Relaxed structures from a DFT study of interstitial H near the interface of nitrided SiO2 on the polar faces of 4H-SiC

They can include metastable forms and reference structures, such as a clean host or a free molecule. Learned potentials proposed many of the starting structures, and made any amorphous part.

A periodic cell (C166H7N26O124Si244, charge +1), relaxed in HSE06:
567
Lattice="10.6704 11.089 0 -11.524 11.089 0 -0.4669 -0.38 26.8402" pbc="T T T"
C -3.521 11.785 0.562
C 7.566 11.78 0.574
C 3.298 7.289 0.706
C 0.213 7.94 0.7
C -9.487 13.145 0.731
C 1.619 13.147 0.742
C 2.871 18.375 0.71
C -0.211 19.025 0.687
C -0.966 2.933 0.82
C -4.749 6.513 0.779
C -1.379 14.024 0.827
C -5.175 17.604 0.755
C 1.217 5.057 0.887
N -2.717 8.784 0.921
N 8.374 8.783 0.916
N -5.685 9.564 0.9
N 5.406 9.567 0.901
N -0.545 10.969 0.931
N 10.546 10.966 0.923
N -6.511 12.464 0.95
C 0.796 16.144 0.901
N -1.846 5.821 1.038
N -8.644 10.245 0.967
N 2.453 10.249 0.976
N 4.583 12.466 0.963
N -4.42 14.695 0.992
N 6.67 14.694 1.003
N -7.326 15.372 0.997
N 3.771 15.371 1.016
N -2.271 16.909 1.036
Si -6.065 7.851 1.309
Si 5.032 7.853 1.303
Si 1.996 8.548 1.349
Si -1.045 9.285 1.321
Si -3.987 10.006 1.28
Si 7.104 10.004 1.284
Si -1.785 12.221 1.336
Si 9.305 12.218 1.333
Si 1.569 19.634 1.347
Si -1.475 20.37 1.31
Si 0.767 3.328 1.441
Si 2.949 5.516 1.442
Si -3.046 7.075 1.433
Si -6.955 10.756 1.385
Si 4.14 10.759 1.395
Si -9.945 11.41 1.377
Si 1.157 11.414 1.39
Si -4.834 12.989 1.365
Si 6.257 12.99 1.378
Si -7.76 13.676 1.381
Si 3.339 13.677 1.403
Si -5.676 15.867 1.446
Si -3.474 18.162 1.426
Si -2.319 4.133 1.454
Si -0.159 6.247 1.489
Si 0.349 14.417 1.457
Si -2.74 15.223 1.452
Si 5.418 15.865 1.468
Si 2.524 16.604 1.458
Si -0.584 17.335 1.488
C -6.107 7.772 3.223
C 4.99 7.776 3.216
C 1.988 8.501 3.249
C -0.973 9.242 3.236
C -3.969 10.032 3.207
C 7.124 10.03 3.209
C -1.84 12.225 3.241
C 9.251 12.223 3.234
C 1.562 19.584 3.245
C -1.401 20.325 3.225
C 0.741 3.335 3.307
C -2.27 4.088 3.321
C 2.878 5.568 3.309
C -0.124 6.29 3.339
C -3.121 7.059 3.304
C -6.959 10.735 3.268
C 4.136 10.738 3.28
C -9.951 11.469 3.264
C 1.149 11.473 3.281
C -4.813 12.947 3.257
C 6.278 12.948 3.27
C -7.815 13.683 3.273
C 3.282 13.683 3.297
C 0.319 14.423 3.326
C -2.692 15.177 3.321
C -5.669 15.922 3.314
C 5.424 15.918 3.334
C 2.452 16.654 3.326
C -0.549 17.376 3.341
C -3.548 18.146 3.301
Si 0.293 1.607 3.895
Si 2.447 3.833 3.92
Si -0.556 4.563 3.935
Si -3.545 5.331 3.941
Si 4.578 6.067 3.913
Si 1.585 6.791 3.92
Si -1.412 7.542 3.922
Si -4.403 8.301 3.876
Si 6.694 8.299 3.875
Si -7.393 9.007 3.875
Si 3.704 9.009 3.88
Si 0.719 9.746 3.896
Si -2.262 10.492 3.866
Si 8.833 10.486 3.858
Si -5.252 11.232 3.887
Si 5.844 11.232 3.899
Si -8.243 11.961 3.899
Si 2.854 11.963 3.922
Si -0.13 12.698 3.914
Si -3.119 13.445 3.906
Si 7.974 13.443 3.908
Si -6.102 14.182 3.902
Si 4.992 14.18 3.929
Si 2.022 14.921 3.946
Si -0.979 15.651 3.946
Si -3.969 16.418 3.936
Si 4.15 17.154 3.932
Si 1.159 17.877 3.929
Si -1.837 18.626 3.922
Si 0.29 20.828 3.881
C 0.285 1.613 5.785
C 2.432 3.843 5.801
C -0.563 4.576 5.813
C -3.555 5.33 5.82
C 4.567 6.072 5.798
C 1.573 6.802 5.808
C -1.422 7.547 5.808
C -4.415 8.289 5.782
C 6.682 8.288 5.781
C -7.398 9.009 5.781
C 3.697 9.014 5.788
C 0.716 9.753 5.8
C -2.271 10.494 5.777
C 8.823 10.483 5.763
C -5.26 11.233 5.786
C 5.834 11.234 5.8
C -8.248 11.968 5.79
C 2.849 11.972 5.82
C -0.138 12.707 5.813
C -3.122 13.447 5.801
C 7.968 13.445 5.801
C -6.106 14.189 5.789
C 4.984 14.187 5.823
C 2.005 14.929 5.835
C -0.984 15.662 5.83
C -3.975 16.415 5.819
C 4.135 17.156 5.822
C 1.15 17.884 5.821
C -1.843 18.626 5.812
C 0.288 20.829 5.778
Si 0.721 3.341 6.409
Si -2.279 4.09 6.413
Si 2.86 5.573 6.411
Si -0.142 6.312 6.413
Si -3.133 7.057 6.424
Si -6.117 7.791 6.423
Si 4.98 7.793 6.418
Si 1.995 8.523 6.43
Si -0.993 9.268 6.42
Si -3.983 10.006 6.407
Si 7.114 10.005 6.41
Si -6.97 10.736 6.407
Si 4.128 10.737 6.428
Si -9.958 11.465 6.394
Si 1.144 11.477 6.432
Si -1.846 12.214 6.417
Si 9.248 12.203 6.397
Si -4.833 12.956 6.409
Si 6.263 12.954 6.433
Si -7.813 13.695 6.402
Si 3.278 13.695 6.45
Si 0.296 14.432 6.442
Si -2.699 15.176 6.426
Si -5.688 15.919 6.415
Si 5.41 15.919 6.438
Si 2.429 16.657 6.448
Si -0.56 17.395 6.434
Si -3.558 18.144 6.42
Si 1.569 19.61 6.424
Si -1.419 20.353 6.411
C 0.714 3.346 8.291
C -2.292 4.099 8.286
C -5.271 4.831 8.327
C 2.852 5.577 8.287
C -0.155 6.321 8.29
C -3.137 7.055 8.318
C -6.124 7.787 8.313
C 4.968 7.793 8.309
C -9.107 8.524 8.32
C 1.984 8.527 8.33
C -0.998 9.273 8.314
C -3.991 10.005 8.301
C 7.104 10.006 8.304
C -6.976 10.739 8.303
C 4.119 10.742 8.33
C -9.963 11.463 8.272
C 1.14 11.487 8.333
C -1.851 12.22 8.313
C 9.239 12.201 8.275
C -4.841 12.963 8.296
C 6.251 12.962 8.325
C -7.817 13.701 8.278
C 3.266 13.702 8.345
C 0.287 14.44 8.336
C -2.707 15.183 8.31
C -5.703 15.921 8.3
C 2.42 16.655 8.341
C -0.566 17.399 8.323
C -3.564 18.145 8.311
C -1.424 20.359 8.302
Si -0.138 -0.095 8.929
Si -1.027 2.846 8.862
Si -3.986 3.604 8.944
Si 4.11 4.336 8.926
Si 1.14 5.106 8.884
Si -1.85 5.815 8.933
Si -4.846 6.558 8.949
Si 6.244 6.559 8.927
Si -2.708 8.782 8.935
Si 8.391 8.787 8.928
Si -5.7 9.505 8.937
Si -8.688 10.252 8.939
Si -0.566 10.992 8.94
Si -3.568 11.731 8.919
Si 7.536 11.729 8.936
Si -6.552 12.47 8.918
Si -9.514 13.175 8.878
Si -1.429 13.953 8.928
Si -4.423 14.693 8.917
Si -2.277 16.913 8.934
Si -0.151 19.129 8.945
Si -7.827 7.293 8.958
Si 3.265 7.29 8.952
Si 0.271 8.03 8.95
Si 5.399 9.507 8.95
Si 2.412 10.248 8.961
Si 4.542 12.471 8.966
Si 1.561 13.211 8.974
Si 3.702 15.426 8.974
Si 0.71 16.17 8.961
C -1.04 2.844 10.71
C 1.132 5.118 10.744
C -9.512 13.161 10.739
C -0.138 -0.084 10.834
C -3.981 3.611 10.837
C 4.092 4.337 10.823
C -1.851 5.813 10.834
C -4.847 6.56 10.847
C 6.232 6.558 10.816
C -2.712 8.792 10.828
C 8.385 8.8 10.816
C -5.712 9.498 10.836
C -8.695 10.255 10.842
C -0.568 11.002 10.847
C -3.582 11.736 10.814
C 7.53 11.738 10.831
C -6.563 12.478 10.808
C -1.44 13.961 10.822
C -4.434 14.704 10.8
C -2.278 16.919 10.828
C -0.163 19.139 10.843
C -7.838 7.288 10.858
C 3.248 7.283 10.858
C 0.252 8.028 10.859
C 5.383 9.501 10.854
C 2.401 10.243 10.878
C 4.521 12.482 10.869
C 1.543 13.221 10.904
C 3.707 15.43 10.877
C 0.707 16.178 10.873
Si 0.703 3.342 11.134
Si -1.416 1.156 11.433
Si -2.252 4.074 11.434
Si -3.132 7.058 11.434
Si -4.013 10.006 11.438
Si -6.982 10.755 11.43
Si -1.877 12.231 11.387
Si -4.868 12.986 11.415
Si 6.247 12.979 11.447
Si -7.86 13.701 11.441
Si -2.733 15.196 11.415
Si -5.73 15.923 11.428
Si -3.579 18.163 11.398
Si -5.244 4.837 11.492
Si 2.806 5.551 11.48
Si -0.148 6.284 11.486
Si -6.135 7.768 11.496
Si 4.951 7.764 11.489
Si -9.124 8.531 11.458
Si 1.955 8.5 11.485
Si -1.012 9.28 11.467
Si 7.094 10.017 11.451
Si 4.117 10.747 11.476
Si -9.966 11.49 11.499
Si 1.138 11.478 11.482
Si 3.253 13.732 11.538
Si 0.247 14.472 11.467
Si 2.426 16.652 11.503
Si -0.574 17.423 11.486
Si -1.439 20.387 11.462
C 0.703 3.331 12.857
C -3.592 18.17 13.245
C -1.397 1.181 13.33
C -2.212 4.059 13.348
C -3.123 7.073 13.299
C -9.124 8.541 13.327
C -4.029 10.019 13.321
C 7.082 10.028 13.335
C -6.977 10.76 13.304
C -1.889 12.241 13.296
C -4.881 13 13.282
C 6.235 12.988 13.312
C -7.884 13.709 13.348
C -2.763 15.203 13.296
C -5.744 15.926 13.317
C -5.196 4.849 13.407
C 2.773 5.512 13.418
C -0.156 6.261 13.44
C 4.925 7.737 13.411
C -6.147 7.753 13.431
C 1.936 8.494 13.367
C -1.023 9.316 13.373
C 4.101 10.744 13.364
C 2.431 16.639 13.389
C -0.565 17.448 13.396
C -1.462 20.417 13.373
C -9.972 11.495 13.506
C 1.136 11.491 13.515
C 3.222 13.767 13.459
C 0.184 14.493 13.45
Si -0.191 12.734 13.663
Si -4.049 16.46 13.823
Si 0.329 1.844 13.887
Si -2.708 2.369 13.919
Si 2.174 3.742 13.871
Si -0.397 4.385 13.889
Si -3.437 5.343 13.923
Si 3.652 9.004 13.926
Si -7.416 9.055 13.9
Si -2.352 10.523 13.928
Si -5.299 11.277 13.917
Si 5.813 11.265 13.947
Si -3.188 13.495 13.896
Si -1.918 18.7 13.909
Si -1.447 7.581 13.952
Si -4.419 8.28 13.968
Si 6.658 8.287 13.958
Si 8.778 10.569 13.951
Si -8.228 11.989 13.986
Si 2.897 12.019 14.045
Si -6.165 14.23 13.966
Si 4.999 14.234 14.016
Si -1.138 15.773 14.006
Si 1.214 17.901 14.016
Si -6.532 5.993 14.083
Si 4.485 5.972 14.051
Si 1.536 6.742 14.084
Si -10.431 9.712 14.065
Si 0.673 9.712 14.065
Si 1.876 15.017 14.154
C 0.709 3.301 15.17
H -4.386 8.291 15.448
H 6.682 8.284 15.434
O -3.963 16.599 15.44
O -3.113 5.459 15.53
O 3.456 8.977 15.545
O -7.597 9.196 15.522
O -3.139 13.289 15.526
O -2.716 2.198 15.554
O 8.554 10.737 15.59
O -2.569 10.754 15.552
O -7.912 12.08 15.602
O -1.467 16.016 15.627
N -2.141 18.707 15.615
O 4.508 5.659 15.688
N -1.599 7.776 15.663
N -5.244 11.522 15.656
N 5.883 11.491 15.687
O 3.213 12.072 15.665
N -6.177 14.199 15.726
O 4.2 16.727 15.72
N 1.626 17.97 15.726
N 0.693 9.44 15.798
N 4.988 14.173 15.772
N 0.243 20.313 15.775
N 1.635 6.827 15.859
C 1.32 15.225 16.03
Si -8.886 8.517 16.215
Si -3.628 11.857 16.164
Si 7.506 11.85 16.188
H 0.533 14.487 16.207
Si -2.594 17.123 16.155
H 0.695 3.275 16.257
Si 2.099 8.478 16.275
Si 4.657 12.539 16.31
Si -6.496 12.564 16.267
Si -2.063 6.304 16.422
O -0.686 5.437 16.664
Si -0.639 8.768 16.702
H 2.13 14.894 16.68
Si -6.539 15.574 16.734
Si -0.94 19.358 16.656
Si 4.705 15.561 16.763
Si 0.898 16.9 16.916
Si 0.633 6.268 17.181
O -0.383 17.915 17.225
O -4.826 5.139 17.696
O 0.022 7.681 17.721
O -3.614 11.96 17.738
O -5.447 16.225 17.75
O -3.031 17.259 17.679
O -2.758 6.732 17.782
O -8.614 8.528 17.772
O 2.496 8.572 17.802
O -1.347 9.685 17.831
O 7.526 11.984 17.762
O -7.64 14.977 17.819
O -6.649 12.581 17.88
O 4.553 12.565 17.923
O 3.678 15.002 17.937
O -1.371 20.1 18.028
Si -4.098 6.294 18.549
Si -4.454 17.283 18.46
O 1.197 5.665 18.597
O 6.37 7.665 18.56
O 1.119 16.621 18.569
O -5.017 7.61 18.701
O -11.174 11.4 18.709
O 0.119 11.573 18.75
Si -7.58 13.627 18.733
Si 3.711 13.635 18.824
O -9.062 12.993 18.909
O 2.233 13.032 19.055
O 6.083 10.296 19.244
Si -0.979 10.462 19.201
Si 7.326 11.349 19.224
Si -1.381 21.202 19.2
Si -8.586 8.824 19.34
O -4.918 10.255 19.303
Si -3.826 11.459 19.252
Si 2.605 8.808 19.374
O 8.631 10.475 19.515
Si -9.818 11.73 19.543
Si 5.73 8.742 19.605
O -8.914 10.385 19.553
O 2.34 10.384 19.639
Si 1.466 11.752 19.64
Si -5.48 8.777 19.719
O -2.367 11.016 19.747
O 4.14 8.515 19.756
O -3.555 5.73 19.948
O -7.077 8.674 19.861
O -3.957 16.84 19.921
Si 0.428 17.323 19.915
Si 0.76 6.359 20.042
O -1.206 17.079 20.018
O 1.022 18.855 19.96
O 1.55 7.799 20.096
O -4.145 12.775 20.119
O -0.876 6.195 20.155
O 7.27 12.643 20.189
O -6.97 13.813 20.21
O 4.364 13.836 20.268
O -0.335 9.785 20.563
Si -2.579 16.496 20.703
O -0.769 20.764 20.659
Si -2.192 5.449 20.777
O -2.55 14.867 20.833
O -2.027 3.823 20.859
O 6.339 8.43 21.058
O -10.244 11.948 21.103
O -4.892 8.409 21.165
O 0.991 11.944 21.187
Si -3.617 13.744 21.316
Si -2.995 2.611 21.355
O 1.256 5.636 21.409
O 0.912 16.728 21.355
Si -6.405 13.664 21.716
Si 0.224 10.657 21.843
Si 4.858 13.646 21.789
O -4.99 14.451 21.832
Si -10.858 10.629 21.852
O 6.298 14.375 21.894
O -3.428 10.349 22.107
O 7.704 10.411 22.115
O -2.473 6.036 22.245
O -6.066 12.137 22.163
O 5.134 12.099 22.173
O -2.815 17.125 22.171
Si 6.718 9.172 22.423
Si -4.447 9.169 22.499
O -2.926 12.87 22.493
O -2.277 1.792 22.555
O -7.523 14.171 22.75
O -9.716 9.949 22.775
O 1.264 9.893 22.821
O -0.986 11.134 22.771
O 3.743 14.165 22.817
O -0.502 -0.075 22.872
Si 1.338 5.763 23.015
Si -2.549 11.376 22.983
Si 8.622 11.354 23.046
Si 0.972 16.823 22.963
O 5.431 9.745 23.212
O 7.478 8.112 23.325
O -5.696 9.814 23.285
O -3.706 8.109 23.415
Si -3.682 17.646 23.418
Si -3.322 6.559 23.494
O 2.372 6.916 23.459
Si 4.931 11.242 23.527
O 1.535 15.405 23.462
O 1.989 17.977 23.453
O 1.891 4.365 23.564
Si -6.186 11.322 23.555
O -4.662 5.675 23.698
O -5.037 16.788 23.661
O -0.408 17.126 23.745
O -0.052 6.087 23.765
O 3.361 11.232 23.813
O -7.731 11.295 23.933
Si 3.239 3.646 24.046
Si 2.859 14.717 24.043
Si 2.078 10.334 24.158
Si -9.005 10.358 24.175
O -2.912 11.057 24.546
O 8.204 11.036 24.591
O -6.471 7.311 24.713
O 4.629 7.292 24.659
O -2.789 17.604 24.743
O 4.285 4.656 24.756
Si 5.368 5.855 24.809
O -2.422 6.522 24.814
Si -8.069 7.507 24.804
Si 3.038 7.507 24.796
O 5.737 11.874 24.803
O -5.344 11.978 24.791
O 3.814 15.765 24.815
Si -5.763 5.858 24.856
O -8.515 9.034 24.934
O 2.605 9.038 24.941
Si -0.941 6.027 25.115
O -9.972 11.224 25.13
O 1.16 11.226 25.136
O -8.843 13.627 25.089
O 2.281 13.612 25.077
Si -1.318 17.11 25.084
O -0.029 2.151 25.234
O -0.425 13.245 25.241
O -2.801 2.313 25.363
O -3.187 13.42 25.357
O -1.113 4.448 25.488
Si -3.885 11.936 25.517
Si 7.196 11.905 25.533
O -1.504 15.544 25.497
Si 1.454 1.652 25.691
Si 1.055 12.74 25.698
Si -1.349 2.887 25.838
Si -1.742 13.985 25.847
O 2.587 6.701 26.139
O 2.142 17.79 26.145
O -0.688 18.211 26.136
O -4.952 5.871 26.245
O -0.276 7.122 26.151
O -5.373 16.975 26.217
H 0.789 4.681 26.638
H 0.374 15.764 26.652
